Relaxed structures: Fd-3m Bi2Ru2O7(100) on Fm-3m TaN(100)

1 cell of Bi2Ru2O7(100) on 5 of TaN(100), with [01-1] along [01-3]; the film is strained by −4.4% and −4.4% in the plane and +4.7% along its normal. The learned potential PET-MAD placed the film on the substrate, for up to three pairs of terminations. DFT then relaxed up to 6 Å on each side of the interface, with the rest of the substrate held and the rest of the film rigid, and the same atoms of each slab alone.

The interface (10 Bi, 30 N, 35 O, 10 Ru and 30 Ta atoms), relaxed in r2SCAN+rVV10:
115
Lattice="3.1032 6.2063 0 -6.2063 3.1032 0 0 0 40.32" pbc="T T F"
N -3.381 3.003 6.794
N -0.277 3.003 6.794
N -3.381 6.106 6.794
N -0.277 6.106 6.794
N 2.826 6.106 6.794
Ta -1.831 1.448 7.155
Ta -4.934 4.551 7.155
Ta -1.831 4.551 7.155
Ta 1.272 4.551 7.155
Ta -1.831 7.654 7.155
Ta -3.341 3.025 9.081
Ta -0.238 3.025 9.081
Ta -3.341 6.128 9.081
Ta -0.238 6.128 9.081
Ta 2.865 6.128 9.081
N -1.789 1.476 9.332
N -4.892 4.58 9.332
N -1.789 4.58 9.332
N 1.314 4.58 9.332
N -1.789 7.683 9.332
N -3.404 3.011 11.335
N -0.301 3.011 11.335
N -3.404 6.114 11.335
N -0.301 6.114 11.335
N 2.802 6.114 11.335
Ta -1.844 1.462 11.547
Ta -4.947 4.565 11.547
Ta -1.844 4.565 11.547
Ta 1.259 4.565 11.547
Ta -1.844 7.668 11.547
Ta -3.444 3.014 13.508
Ta -0.239 3.212 13.592
Ta -0.214 6.022 13.57
Ta 3.033 6.131 13.56
Ta -3.372 6.156 13.557
N -1.766 1.479 13.721
N -4.943 4.722 13.736
N -1.933 4.589 13.784
N 1.467 4.673 13.806
N -1.742 7.531 13.813
N -0.184 2.85 15.747
N -3.18 3.125 15.692
N 2.785 6.128 15.838
Ta -1.837 1.524 15.944
Ta -4.849 4.399 15.866
Ta 1.166 4.531 15.937
Ta -1.579 4.584 15.928
N -3.333 6.141 15.875
N -0.252 6.238 15.878
Ta -1.749 7.866 15.938
Ta -3.382 2.996 17.876
Ta -0.251 3.185 17.991
N -4.919 4.637 17.951
N 1.51 4.768 17.977
N -1.694 1.464 18.124
N -1.86 4.664 18.107
N -1.821 7.647 18.112
Ta -3.317 6.111 18.294
Ta -0.156 6.142 18.376
Ta 3.005 6.231 18.577
Ru 0.867 4.404 20.001
O -3.763 6.16 20.057
O -0.321 6.103 20.215
O -5.944 3.31 20.302
Bi -3.099 2.814 20.825
O -2.533 4.543 21.84
O 0.583 3.981 21.942
O -1.655 2.043 22.2
O -1.213 8.224 22.299
Bi 2.478 5.333 22.59
Ru -1.128 3.882 23.149
Bi -4.467 4.967 23.159
Ru 0.216 7.132 23.295
O -0.624 5.498 23.918
O -3.556 6.761 23.938
O -2.674 4.076 24.392
O 1.785 6.456 24.428
O -0.089 2.926 24.511
O -0.612 7.644 24.888
O -5.053 3.887 25.068
Bi -2.043 6.119 25.745
Ru -0.461 1.5 25.846
Ru -3.564 3.031 25.881
Bi 1.15 4.559 25.905
O -2.022 2.258 26.682
O -3.227 4.449 27.15
O 2.29 6.273 27.15
O 0.441 2.605 27.162
O -0.47 5.359 27.156
O -1.381 8.12 27.164
O -3.573 6.914 27.633
Ru -4.353 5.352 28.481
Ru -2.783 8.489 28.478
Bi -1.272 3.757 28.59
Bi 0.333 6.98 28.575
O -5.12 3.817 29.084
O 0.745 3.241 29.705
O -2.898 5.06 29.706
O 1.979 5.766 29.754
O -1.619 7.553 29.756
O -0.481 5.345 30.132
O -2.032 2.235 30.219
Ru 1.082 4.614 31.022
Ru -2.007 6.144 31.032
Bi -0.488 1.392 31.665
Bi -3.649 2.947 31.678
O -3.494 7.076 31.689
O 0.355 3.502 32.458
O -2.512 4.91 32.472
O 1.476 5.922 32.52
O -1.203 7.235 32.541
O -1.908 2.492 33.047
O -5.264 3.526 33.294
Ru -1.079 4.195 33.342
Bi -3.091 7.913 33.618

The strained slab of Fd-3m Bi2Ru2O7(100) alone (10 Bi, 35 O and 10 Ru atoms), relaxed in r2SCAN+rVV10:
55
Lattice="3.1032 6.2063 0 -6.2063 3.1032 0 0 0 28" pbc="T T F"
O 1.741 4.353 6.706
Bi -3.457 2.806 8.112
Ru 1.116 4.423 8.252
O -5.212 3.798 8.673
O -0.316 3.725 9.057
O -2.705 4.654 9.219
O -1.345 7.439 9.33
O 1.404 5.863 9.414
O -2.207 2.26 9.818
Bi -4.453 5.442 10.095
Bi -2.804 8.747 10.535
Ru -1.455 3.837 10.62
Ru 0.128 6.935 10.642
O -0.658 5.396 11.417
O -3.657 7.008 11.577
O -2.831 4.217 11.909
O 1.542 6.654 11.928
O -0.918 7.893 11.918
O -0.389 2.973 11.979
O -5.294 3.833 12.537
Ru -0.629 1.531 13.237
Ru -3.721 3.078 13.237
Bi 0.926 4.6 13.169
Bi -2.227 6.162 13.176
O -2.173 2.308 14.069
O -3.378 4.499 14.537
O -0.621 5.409 14.544
O 2.139 6.322 14.538
O 0.29 2.655 14.55
O -1.532 8.169 14.552
O -3.725 6.964 15.021
Ru -4.504 5.401 15.868
Ru -2.934 8.538 15.866
Bi -1.423 3.807 15.978
Bi 0.182 7.03 15.962
O -5.271 3.867 16.472
O 0.594 3.291 17.093
O -3.049 5.11 17.094
O 1.828 5.816 17.142
O -1.77 7.603 17.144
O -0.632 5.395 17.52
O -2.183 2.285 17.607
Ru 0.931 4.663 18.41
Ru -2.158 6.194 18.42
Bi -0.639 1.442 19.053
Bi -3.8 2.996 19.066
O -3.645 7.126 19.077
O 0.204 3.552 19.846
O -2.663 4.959 19.86
O 1.325 5.972 19.908
O -1.355 7.285 19.929
O -2.059 2.542 20.435
O -5.415 3.576 20.682
Ru -1.23 4.244 20.73
Bi -3.242 7.963 21.006
